Relaxed structures from a DFT study of the gas-phase oxidative addition Ru(CH3)Cp(CO) + Si2H6 → Ru(SiH3)2(CH3)Cp(CO)

They can include metastable forms and fragments. Learned potentials proposed many of the starting structures.

A free molecule (7 C, 14 H, 1 O, 1 Ru and 2 Si atoms, singlet), relaxed in ωB97X-D3(BJ):
25
pbc="F F F"
Ru 0.19 0.108 0.157
C -1.145 -1.602 0.069
H -1.067 -2.288 0.923
H -0.968 -2.191 -0.845
H -2.194 -1.273 0.005
C 0.811 0.664 -1.918
H 1.298 -0.005 -2.626
C 1.467 1.519 -0.972
H 2.543 1.593 -0.819
C 0.463 2.26 -0.278
H 0.633 3.004 0.499
C -0.815 1.863 -0.794
H -1.782 2.266 -0.497
C -0.594 0.879 -1.803
H -1.367 0.367 -2.374
C 1.097 -0.16 1.741
O 1.683 -0.292 2.722
Si 1.492 -1.832 -0.293
H 2.943 -1.476 -0.353
H 1.366 -2.917 0.715
H 1.168 -2.422 -1.622
Si -1.505 0.402 1.801
H -1.608 -0.694 2.798
H -1.257 1.657 2.575
H -2.852 0.569 1.187

The reactants' complex (7 C, 14 H, 1 O, 1 Ru and 2 Si atoms, singlet), relaxed in ωB97X-D3(BJ):
25
pbc="F F F"
Ru 0.524 0.241 -0.124
C 2.511 0.708 -0.745
H 3.183 0.676 0.126
H 2.918 0.03 -1.508
H 2.519 1.729 -1.158
C 0.442 0.824 2.052
H 1.071 0.376 2.82
C -0.848 0.354 1.636
H -1.38 -0.502 2.05
C -1.332 1.229 0.619
H -2.294 1.152 0.115
C -0.339 2.242 0.4
H -0.41 3.072 -0.301
C 0.74 1.99 1.297
H 1.661 2.57 1.362
C 0.251 0.121 -1.95
O 0.089 0.072 -3.085
Si -0.129 -2.038 -0.23
H 0.534 -2.865 -1.277
H 0.044 -2.775 1.057
H 1.469 -1.034 0.073
Si -2.407 -2.06 -0.725
H -3.183 -1.419 0.378
H -2.966 -3.427 -0.923
H -2.668 -1.267 -1.959
